Relaxed crystal structures

In2SeS (R3m), relaxed in r2SCAN+rVV10:
{"group": "R3m", "cell": {"a": 3.945, "c": 24.814}, "sites": [["In", "3a", 0, 0, 0], ["In", "3a", 0, 0, 0.1123], ["Se", "3a", 0, 0, 0.8315], ["S", "3a", 0, 0, 0.6212]]}

In2SeS2 (R3m), relaxed in r2SCAN+rVV10:
{"group": "R3m", "cell": {"a": 3.938, "c": 28.051}, "sites": [["S", "3a", 0, 0, 0], ["In", "3a", 0, 0, 0.7045], ["S", "3a", 0, 0, 0.7906], ["In", "3a", 0, 0, 0.5126], ["Se", "3a", 0, 0, 0.2283]]}

In2SeS2 (R-3m), relaxed in r2SCAN+rVV10:
{"group": "R-3m", "cell": {"a": 3.854, "c": 27.207}, "sites": [["Se", "3a", 0, 0, 0], ["In", "6c", 0, 0, 0.4025], ["S", "6c", 0, 0, 0.2201]]}

In2TeS2 (Cm), relaxed in r2SCAN+rVV10:
{"group": "Cm", "cell": {"a": 6.882, "b": 3.946, "c": 9.601, "beta": 103.94}, "sites": [["Te", "2a", 0.97, 0, 0], ["In", "2a", 0.4282, 0, 0.2253], ["In", "2a", 0.5994, 0, 0.7757], ["S", "2a", 0.7988, 0, 0.3489], ["S", "2a", 0.227, 0, 0.6524]]}

In2SeS2 (Cm), relaxed in r2SCAN+rVV10:
{"group": "Cm", "cell": {"a": 6.745, "b": 3.839, "c": 9.406, "beta": 104.12}, "sites": [["In", "2a", 0, 0, 0], ["In", "2a", 0.1782, 0, 0.5814], ["Se", "2a", 0.5374, 0, 0.7901], ["S", "2a", 0.3717, 0, 0.1306], ["S", "2a", 0.8037, 0, 0.4511]]}

In4SeS4 (Cm), relaxed in r2SCAN+rVV10:
{"group": "Cm", "cell": {"a": 6.726, "b": 3.851, "c": 17.252, "beta": 90.18}, "sites": [["Se", "2a", 0.95, 0, 0], ["In", "2a", 0.3399, 0, 0.1108], ["S", "2a", 0.6685, 0, 0.1799], ["S", "2a", 0.0032, 0, 0.3507], ["In", "2a", 0.3361, 0, 0.4185], ["In", "2a", 0.3372, 0, 0.5802], ["S", "2a", 1.0055, 0, 0.6481], ["S", "2a", 0.3299, 0, 0.8207], ["In", "2a", 0.6611, 0, 0.8895]]}
